Relaxed surfaces of MgLi6I8 (Fm-3m)

Miller indices refer to the conventional cell with roughly a = 12.0 Å. A slab's termination, or an adsorbate's site, needn't be the most stable one. Unless it was free, the lattice is the bulk crystal's, which may come from another functional.

A (100) slab (16 I, 12 Li and 2 Mg atoms), relaxed in r2SCAN with the first 15 atoms held:
30
Lattice="8.5108 0 0 0 8.5108 0 0 0 23.4197" pbc="T T F"
I 0 0 10.096
I 4.255 0 10.169
Li 2.128 2.128 10.169
Li 6.383 2.128 10.169
I 0 4.255 10.169
I 4.255 4.255 10.242
Li 2.128 6.383 10.169
Li 6.383 6.383 10.169
Li 4.255 0 13.178
I 2.179 2.179 13.178
I 6.332 2.179 13.178
Li 0 4.255 13.178
Mg 4.255 4.255 13.178
I 2.179 6.332 13.178
I 6.332 6.332 13.178
I 2.028 2.028 7.049
I 6.483 2.028 7.049
I 2.028 6.483 7.049
I 6.483 6.483 7.049
Mg 0 0 7.317
Li 4.255 0 7.31
Li 0 4.255 7.31
Li 2.014 2.014 16.018
Li 6.497 2.014 16.018
Li 2.014 6.497 16.018
Li 6.497 6.497 16.018
I 4.255 4.255 16.141
I 4.255 0 16.221
I 0 4.255 16.221
I 0 0 16.592

A (110) slab (24 I, 18 Li and 3 Mg atoms), relaxed in r2SCAN:
45
Lattice="8.5108 0 0 0 12.0361 0 0 0 27.189" pbc="T T F"
I 1.732 0 6.992
I 2.207 6.018 7.266
Li 2.123 2.623 7.715
Li 2.123 9.413 7.715
I 4.286 3.167 9.316
I 4.286 8.87 9.316
Li 0.256 0 9.353
I 8.483 3.048 9.362
Li 0.278 6.018 9.397
I 8.483 8.988 9.362
Mg 3.941 6.018 9.517
I 6.294 6.018 11.269
Li 2.114 2.985 11.389
Li 2.114 9.051 11.389
I 2.133 0 11.529
I 6.465 0 11.48
Li 6.39 2.983 11.455
Li 6.39 9.053 11.455
I 2.067 6.018 11.591
Mg 0.008 0 13.594
Li 4.359 0 13.594
I 0.003 2.911 13.594
I 4.283 3.028 13.594
Li 4.418 6.018 13.594
I 4.283 9.008 13.594
I 0.003 9.126 13.594
I 2.067 6.018 15.598
I 2.133 0 15.66
I 6.465 0 15.709
Li 6.39 2.983 15.734
Li 6.39 9.053 15.734
Li 2.114 2.985 15.8
Li 2.114 9.051 15.8
I 6.294 6.018 15.92
Mg 3.941 6.018 17.672
Li 0.256 0 17.836
I 8.483 3.048 17.827
Li 0.278 6.018 17.792
I 8.483 8.988 17.827
I 4.286 3.167 17.873
I 4.286 8.87 17.873
Li 2.123 2.623 19.474
Li 2.123 9.413 19.474
I 2.207 6.018 19.923
I 1.732 0 20.197

A (100) slab (16 I, 12 Li and 2 Mg atoms), relaxed in r2SCAN:
30
Lattice="8.5108 0 0 0 8.5108 0 0 0 26.3561" pbc="T T F"
I 4.362 0 6.937
I 4.348 4.255 7.12
Li 5.783 2.093 7.537
Li 5.783 6.418 7.537
Li 4.034 0 9.778
I 2.256 2.222 10.135
I 6.509 2.21 10.126
Mg 4.336 4.255 10.096
I 2.256 6.289 10.135
I 6.509 6.301 10.126
Li 0.148 4.255 10.507
Li 2.239 2.126 13.012
Li 2.239 6.385 13.012
I 4.378 0 13.06
I 4.39 4.255 13.06
I 0.135 0 13.296
Li 6.494 2.13 13.344
I 0.123 4.255 13.296
Li 6.494 6.381 13.344
Li 4.403 0 15.849
I 2.253 2.045 16.23
I 6.512 2.034 16.221
I 2.253 6.466 16.23
I 6.512 6.477 16.221
Mg 0.081 0 16.26
Li 8.29 4.255 16.578
Li 1.527 2.162 18.819
Li 1.527 6.348 18.819
I 0.093 0 19.237
I 0.107 4.255 19.419

A (210) slab (32 I, 24 Li and 4 Mg atoms), relaxed in r2SCAN with the first 30 atoms held:
60
Lattice="12.0361 0 0 -6.0181 13.4568 0 0 0 26.4311" pbc="T T F"
Li 0 1.346 11.197
I 3.009 1.346 11.197
Li 6.018 1.346 11.197
I 9.027 1.346 11.197
I 6.018 8.009 11.165
Li -3.009 8.074 11.197
I 0 8.139 11.23
Li 3.009 8.074 11.197
Li 3.009 4.037 12.543
Li 9.027 4.037 12.543
I 6.018 4.07 12.478
I -2.936 10.765 12.543
Mg 0 10.765 12.543
I 2.936 10.765 12.543
I 0 4.005 12.608
Li 3.009 0 13.888
Li 9.027 0 13.888
I 0 0.065 13.921
I -3.009 6.728 13.888
Li 0 6.728 13.888
I 3.009 6.728 13.888
Li 6.018 6.728 13.888
I 0 13.392 13.856
Mg 0 2.691 15.234
I 2.936 2.691 15.234
I 9.1 2.691 15.234
Li -3.009 9.42 15.234
Li 3.009 9.42 15.234
I 0 9.452 15.169
I 6.018 9.387 15.299
I 2.638 0.141 7.056
I 9.398 0.141 7.056
Mg 0 0.366 7.808
I 6.018 2.878 8.462
Li 3.058 2.686 8.644
Li 8.978 2.686 8.644
I 0 2.973 8.637
I 3.191 5.499 9.695
I 8.845 5.499 9.695
Li -2.925 12.453 9.684
Li 2.925 12.453 9.684
I 0 12.13 9.888
I 6.018 12.108 9.948
Mg 6.018 5.354 10.015
Li 6.018 11.959 16.26
Li 0 12.261 16.449
I 0 5.321 16.587
I -2.99 12.045 16.616
I 2.99 12.045 16.616
I 6.018 5.49 16.733
Li 3.231 5.01 16.758
Li 8.805 5.01 16.758
I 0 1.198 17.829
Li 3.178 1.342 17.802
Li 8.858 1.342 17.802
I 6.018 0.931 18.339
Li 6.018 3.641 18.725
Li 0 3.739 18.878
I 2.979 3.824 19.298
I 9.057 3.824 19.298

A (311) slab (24 I, 18 Li and 3 Mg atoms), relaxed in r2SCAN with the first 19 atoms held:
45
Lattice="8.5108 0 0 -4.2554 14.1136 0 0 0 26.9997" pbc="T T F"
Li 2.128 0.642 11.674
Li 6.383 0.642 11.674
Mg 0 7.698 11.674
Li 4.255 7.698 11.674
I 4.255 2.535 12.647
I 0 2.566 12.582
I -2.076 9.576 12.56
I 2.076 9.576 12.56
Li 2.128 4.491 13.489
Li 6.383 4.491 13.489
Li 0 11.547 13.489
I 0 6.446 14.33
I 4.255 6.415 14.396
I -2.076 13.519 14.418
I 2.076 13.519 14.418
Li 0 1.283 15.303
Mg 4.255 1.283 15.303
Li -2.128 8.34 15.303
Li 2.128 8.34 15.303
I -2.179 12.479 7.156
I 2.179 12.479 7.156
Li 0 14.076 8.114
Mg 4.255 14.013 8.366
I 2.012 1.913 8.987
I 6.499 1.913 8.987
I 0 9.046 9.069
Li -1.767 11.133 9.527
Li 1.767 11.133 9.527
Li 0 3.789 9.973
I 2.081 5.837 10.861
I 6.43 5.837 10.861
I 4.255 12.695 10.861
I 0 12.916 10.905
I 2.142 3.162 16.173
I 6.369 3.162 16.173
I 0 10.124 16.344
I 4.255 10.034 16.726
Li -2.201 11.951 16.744
Li 2.201 11.951 16.744
Li 4.255 4.592 17.198
I 0 13.926 17.919
I 0 0.259 18.284
Li 2.383 1.78 18.661
Li 6.128 1.78 18.661
I 4.255 3.579 19.753
